Relaxed crystal structures

Zn3(BO3)(PO4) (Cm), relaxed in r2SCAN:
{"group": "Cm", "cell": {"a": 9.729, "b": 12.741, "c": 4.891, "beta": 119.8}, "sites": [["Zn", "4b", 0, 0.109, 0], ["Zn", "4b", 0.0197, 0.3629, 0.999], ["Zn", "4b", 0.1913, 0.2493, 0.6931], ["B", "4b", 0.3605, 0.2865, 0.3625], ["P", "2a", 0.1951, 0, 0.6933], ["P", "2a", 0.6501, 0, 0.6027], ["O", "2a", 0.048, 0, 0.3609], ["O", "2a", 0.1472, 0, 0.9499], ["O", "2a", 0.5676, 0, 0.2392], ["O", "2a", 0.8302, 0, 0.7383], ["O", "4b", 0.1005, 0.4004, 0.7055], ["O", "4b", 0.2089, 0.2819, 0.3152], ["O", "4b", 0.2915, 0.1003, 0.7278], ["O", "4b", 0.3871, 0.2791, 0.11], ["O", "4b", 0.4884, 0.2938, 0.6637]]}

Zn3(BO3)(PO4) (P-6), relaxed in r2SCAN:
{"group": "P-6", "cell": {"a": 8.434, "c": 13.002}, "sites": [["Zn", "6l", 0.3049, 0.3268, 0.1175], ["Zn", "6l", 0.9965, 0.6502, 0.3855], ["Zn", "6l", 0.337, 0.9986, 0.2448], ["B", "2g", 0, 0, 0.2155], ["B", "2h", "1/3", "2/3", 0.2243], ["B", "2i", "2/3", "1/3", 0.3061], ["P", "3j", 0.3709, 0.0227, 0], ["P", "3k", 0.0201, 0.3217, 0.5], ["O", "3j", 0.3053, 0.1622, 0], ["O", "3j", 0.2057, 0.8252, 0], ["O", "3k", 0.0663, 0.5234, 0.5], ["O", "3k", 0.8124, 0.1863, 0.5], ["O", "6l", 0.4824, 0.0496, 0.0987], ["O", "6l", 0.0991, 0.286, 0.4015], ["O", "6l", 0.1882, 0.1109, 0.2144], ["O", "6l", 0.8542, 0.4343, 0.305], ["O", "6l", 0.5191, 0.7858, 0.227]]}

Zn5O2(PO4)2 (P21/c), relaxed in r2SCAN:
{"group": "P2_1/c", "cell": {"a": 8.279, "b": 4.643, "c": 10.635, "beta": 110.58}, "sites": [["Zn", "2d", 0.5, 0.5, 0], ["Zn", "4e", 0.3152, 0.0621, 0.1601], ["Zn", "4e", 0.0406, 0.505, 0.89], ["P", "4e", 0.7053, 0.0718, 0.1465], ["O", "4e", 0.3481, 0.8236, 1.0014], ["O", "4e", 0.1132, 0.6922, 0.2797], ["O", "4e", 0.576, 0.2244, 0.2029], ["O", "4e", 0.3054, 0.256, 0.8475], ["O", "4e", 0.1415, 0.312, 0.058]]}

Zn3(PO4)2 (P-1), relaxed in r2SCAN:
{"group": "P-1", "cell": {"a": 4.937, "b": 5.151, "c": 6.495, "alpha": 72.71, "beta": 86.31, "gamma": 67.43}, "sites": [["Zn", "1a", 0, 0, 0], ["Zn", "2i", 0.2865, 0.245, 0.3106], ["P", "2i", 0.3523, 0.3658, 0.7749], ["O", "2i", 0.8634, 0.3219, 0.3302], ["O", "2i", 0.3459, 0.6269, 0.1799], ["O", "2i", 0.2369, 0.2278, -0.0099], ["O", "2i", 0.3933, 0.1636, 0.6308]]}

Zn3(PO4)2 (P-1), relaxed in PBEsol:
{"group": "P-1", "cell": {"a": 5.084, "b": 7.604, "c": 7.965, "alpha": 72.63, "beta": 89.6, "gamma": 79.77}, "sites": [["Zn", "2i", 0.1856, 0.0509, 0.2535], ["Zn", "2i", 0.2721, 0.4579, 0.2307], ["Zn", "2i", 0.3016, 0.2395, 0.7019], ["P", "2i", 0.1947, 0.6824, 0.5275], ["P", "2i", 0.3358, 0.8114, 0.9534], ["O", "2i", 0.057, 0.2509, 0.3808], ["O", "2i", 0.0805, 0.6358, 0.3673], ["O", "2i", 0.1613, 0.9866, 0.8176], ["O", "2i", 0.1851, 0.6479, 1.0013], ["O", "2i", 0.3677, 0.8367, 0.458], ["O", "2i", 0.3777, 0.5113, 0.6575], ["O", "2i", 0.4032, 0.8641, 0.1187], ["O", "2i", 0.4004, 0.2395, 0.1372]]}

Zn3(BO3)(PO4) (Cm), relaxed in PBEsol:
{"group": "Cm", "cell": {"a": 9.72, "b": 12.744, "c": 4.896, "beta": 119.79}, "sites": [["Zn", "4b", 0, 0.109, 0], ["Zn", "4b", 0.0214, 0.3634, 1.0027], ["Zn", "4b", 0.1922, 0.2492, 0.6946], ["B", "4b", 0.3612, 0.2873, 0.3639], ["P", "2a", 0.1964, 0, 0.6952], ["P", "2a", 0.6504, 0, 0.6055], ["O", "2a", 0.0492, 0, 0.36], ["O", "2a", 0.1472, 0, 0.9517], ["O", "2a", 0.567, 0, 0.2401], ["O", "2a", 0.8317, 0, 0.7405], ["O", "4b", 0.1003, 0.3997, 0.7081], ["O", "4b", 0.2092, 0.2829, 0.3186], ["O", "4b", 0.2937, 0.101, 0.7312], ["O", "4b", 0.3868, 0.2799, 0.1094], ["O", "4b", 0.4901, 0.2945, 0.665]]}
